Relaxed structures from a DFT study of O at the Σ11 (113)[1-10] symmetric tilt grain boundary in fcc Rh

They can include metastable forms and reference structures, such as a clean host or a free molecule. Learned potentials proposed many of the starting structures, and made any amorphous part.

A bicrystal and its third vector (ORh168), relaxed in r2SCAN:
169
Lattice="9.4061 4.4566 0 0 8.9132 0 0 0 27.8059" pbc="T T T"
Rh 1.342 3.243 0
Rh 4.03 3.243 0
Rh 6.719 3.242 0
Rh 0 7.699 0
Rh 2.686 7.698 0
Rh 5.373 7.699 0
Rh 8.06 7.699 0
Rh -0.001 1.215 1.267
Rh 1.343 5.672 1.268
Rh 4.03 5.672 1.268
Rh 6.717 5.672 1.267
Rh 2.686 10.13 1.268
Rh 5.373 10.129 1.267
Rh 8.061 10.129 1.267
Rh 0 3.654 2.325
Rh 2.686 3.655 2.326
Rh 5.373 3.655 2.325
Rh 1.343 8.112 2.325
Rh 4.03 8.112 2.325
Rh 6.718 8.112 2.325
Rh 8.061 12.568 2.325
Rh 1.344 1.633 3.509
Rh 2.686 6.089 3.508
Rh 5.374 6.089 3.508
Rh 8.062 6.089 3.506
Rh 4.029 10.546 3.509
Rh 6.717 10.545 3.506
Rh 9.405 10.546 3.508
Rh 1.343 4.055 4.648
Rh 4.03 4.055 4.648
Rh 6.717 4.054 4.644
Rh 0.001 8.513 4.645
Rh 2.686 8.512 4.645
Rh 5.372 8.513 4.645
Rh 8.062 8.51 4.644
Rh 2.686 2.031 5.795
Rh 1.343 6.489 5.791
Rh 4.029 6.489 5.791
Rh 6.714 6.486 5.784
Rh 9.405 6.488 5.792
Rh 5.374 10.945 5.792
Rh 8.064 10.942 5.784
Rh 0 4.465 6.937
Rh 2.686 4.463 6.939
Rh 5.373 4.465 6.937
Rh 8.062 4.463 6.937
Rh 1.344 8.92 6.938
Rh 4.029 8.919 6.938
Rh 6.717 8.92 6.937
Rh 1.338 2.436 8.088
Rh 4.035 2.436 8.088
Rh 0 6.897 8.082
Rh 2.687 6.894 8.086
Rh 5.374 6.897 8.082
Rh 8.054 6.895 8.075
Rh 6.725 11.351 8.075
Rh 1.344 4.869 9.232
Rh 4.029 4.869 9.232
Rh 6.72 4.873 9.225
Rh 9.404 4.873 9.225
Rh 2.686 9.321 9.236
Rh 5.376 9.329 9.225
Rh 8.06 9.33 9.225
Rh 2.686 2.817 10.358
Rh 5.385 2.841 10.36
Rh 1.338 7.286 10.368
Rh 4.035 7.286 10.368
Rh 6.717 7.298 10.365
Rh 9.394 7.298 10.36
Rh 8.062 11.754 10.365
Rh 2.687 5.253 11.541
Rh 5.401 5.293 11.54
Rh 9.378 9.75 11.54
Rh 1.343 0.805 11.551
Rh 8.073 5.275 11.555
Rh 4.03 9.718 11.551
Rh 6.706 9.731 11.555
Rh 1.217 3.29 12.573
Rh 4.156 3.29 12.574
Rh 6.742 3.257 12.623
Rh 2.687 7.633 12.596
Rh 5.38 7.71 12.623
Rh 8.038 7.713 12.623
Rh 9.4 12.167 12.623
O 2.686 2.829 13.904
Rh 1.329 5.701 13.902
Rh 4.044 5.701 13.902
Rh 6.717 5.681 13.901
Rh 9.382 5.652 13.902
Rh 2.687 9.767 13.901
Rh 5.398 10.109 13.902
Rh 8.062 10.138 13.901
Rh 1.216 3.291 15.232
Rh 4.156 3.291 15.232
Rh 6.741 3.256 15.183
Rh 2.686 7.634 15.21
Rh 5.379 7.71 15.183
Rh 8.037 7.713 15.183
Rh 9.399 12.167 15.183
Rh 8.072 5.277 16.249
Rh 6.706 9.733 16.249
Rh 1.343 0.807 16.253
Rh 2.686 5.255 16.263
Rh 5.401 5.295 16.265
Rh 4.03 9.72 16.253
Rh 9.377 9.752 16.265
Rh 2.686 2.818 17.446
Rh 5.385 2.842 17.445
Rh 1.338 7.287 17.437
Rh 4.035 7.287 17.437
Rh 6.717 7.299 17.44
Rh 9.394 7.299 17.445
Rh 8.061 11.755 17.44
Rh 1.343 4.869 18.573
Rh 4.029 4.868 18.573
Rh 6.719 4.873 18.581
Rh 9.403 4.872 18.58
Rh 2.686 9.32 18.57
Rh 5.375 9.329 18.581
Rh 8.059 9.33 18.581
Rh 1.338 2.437 19.717
Rh 4.034 2.437 19.717
Rh -0.001 6.898 19.723
Rh 2.686 6.895 19.72
Rh 5.373 6.898 19.723
Rh 8.054 6.896 19.73
Rh 6.725 11.353 19.73
Rh 0 4.465 20.868
Rh 2.686 4.463 20.867
Rh 5.373 4.465 20.868
Rh 8.061 4.463 20.869
Rh 1.344 8.92 20.868
Rh 4.029 8.92 20.868
Rh 6.717 8.92 20.869
Rh 2.686 2.031 22.01
Rh 1.343 6.489 22.015
Rh 4.029 6.489 22.015
Rh 6.715 6.485 22.022
Rh 9.405 6.488 22.014
Rh 5.374 10.944 22.014
Rh 8.064 10.942 22.022
Rh 1.342 4.057 23.157
Rh 4.03 4.057 23.157
Rh 6.717 4.055 23.161
Rh 0.001 8.514 23.16
Rh 2.686 8.514 23.161
Rh 5.372 8.514 23.16
Rh 8.061 8.512 23.161
Rh 1.343 1.633 24.298
Rh 2.686 6.089 24.299
Rh 5.373 6.089 24.299
Rh 8.061 6.089 24.3
Rh 4.029 10.546 24.298
Rh 6.717 10.546 24.3
Rh 9.404 10.546 24.299
Rh 0 3.654 25.482
Rh 2.686 3.654 25.48
Rh 5.373 3.654 25.481
Rh 1.342 8.111 25.481
Rh 4.03 8.111 25.481
Rh 6.718 8.111 25.481
Rh 8.06 12.567 25.481
Rh -0.001 1.215 26.539
Rh 1.343 5.672 26.538
Rh 4.03 5.672 26.538
Rh 6.717 5.672 26.539
Rh 2.686 10.13 26.538
Rh 5.373 10.129 26.539
Rh 8.061 10.129 26.539

A bicrystal and its third vector (ORh72), relaxed in r2SCAN:
73
Lattice="4.0312 4.4566 0.0001 -4.0312 4.4566 0 0.0002 0.0004 27.8937" pbc="T T T"
Rh -1.344 3.241 0.001
Rh 1.344 3.241 0.001
Rh 0 7.697 0.001
Rh 0 1.213 1.267
Rh -1.343 5.67 1.268
Rh 1.345 5.669 1.267
Rh -2.686 3.653 2.327
Rh 0 3.653 2.327
Rh 2.688 3.65 2.327
Rh -1.343 1.628 3.507
Rh 1.343 1.63 3.509
Rh 0.002 6.087 3.509
Rh -1.343 4.052 4.645
Rh 1.345 4.054 4.649
Rh 0 8.51 4.649
Rh 0.004 2.029 5.79
Rh -1.343 6.483 5.793
Rh 1.341 6.486 5.79
Rh -2.685 4.463 6.941
Rh 0 4.463 6.941
Rh 2.688 4.461 6.941
Rh -1.343 2.435 8.072
Rh 1.342 2.438 8.09
Rh 0.003 6.895 8.09
Rh -0.004 0.415 9.232
Rh -1.343 4.861 9.235
Rh 1.349 4.872 9.232
Rh 0 2.834 10.365
Rh -1.343 7.281 10.363
Rh 1.346 7.291 10.365
Rh -2.67 5.289 11.548
Rh -0.016 5.289 11.547
Rh 2.688 5.25 11.556
Rh -1.343 3.175 12.617
Rh 1.235 3.288 12.599
Rh 0.111 7.745 12.599
Rh -0.001 1.207 13.948
Rh -1.342 5.306 13.948
Rh 1.347 5.664 13.948
O -1.343 7.282 13.948
Rh -1.343 3.176 15.278
Rh 1.234 3.289 15.298
Rh 0.11 7.746 15.298
Rh -2.67 5.29 16.348
Rh -0.016 5.29 16.348
Rh 2.688 5.252 16.34
Rh -0.001 2.835 17.531
Rh -1.344 7.282 17.534
Rh 1.345 7.292 17.531
Rh -0.005 0.416 18.664
Rh -1.344 4.862 18.661
Rh 1.349 4.873 18.664
Rh -1.344 2.436 19.824
Rh 1.341 2.44 19.806
Rh 0.003 6.896 19.806
Rh -2.686 4.464 20.955
Rh -0.001 4.464 20.955
Rh 2.688 4.462 20.955
Rh 0.004 2.03 22.105
Rh -1.344 6.484 22.103
Rh 1.34 6.487 22.106
Rh 1.345 4.055 23.247
Rh 0 8.511 23.247
Rh -1.344 4.053 23.251
Rh -1.343 1.629 24.388
Rh 1.343 1.631 24.387
Rh 0.002 6.088 24.387
Rh -2.687 3.654 25.569
Rh 0 3.654 25.569
Rh 2.688 3.651 25.569
Rh 0 1.214 26.629
Rh -1.343 5.671 26.628
Rh 1.344 5.67 26.629

A bicrystal and its third vector (ORh24), relaxed in r2SCAN:
25
Lattice="2.6874 0 0.0001 1.3437 4.4566 0.0039 0.001 0.0242 28.2791" pbc="T T T"
Rh 1.342 3.25 0.001
Rh 2.686 1.226 1.269
Rh 2.686 3.666 2.322
Rh 1.342 1.642 3.508
Rh 1.342 4.066 4.649
Rh 2.686 2.039 5.783
Rh 1.342 0.019 6.944
Rh 1.342 2.451 8.075
Rh 2.686 0.42 9.229
Rh 2.686 2.833 10.358
Rh 1.342 0.833 11.561
Rh 1.342 3.271 12.557
Rh 2.687 0.854 14.121
O 2.687 2.772 14.155
Rh 1.344 3.318 15.732
Rh 1.343 0.886 16.709
Rh 2.688 2.881 17.927
Rh 2.687 0.468 19.05
Rh 1.343 2.499 20.206
Rh 1.343 0.068 21.336
Rh 2.687 2.088 22.498
Rh 1.343 4.114 23.631
Rh 1.344 1.691 24.773
Rh 2.687 3.715 25.958
Rh 2.687 1.274 27.011
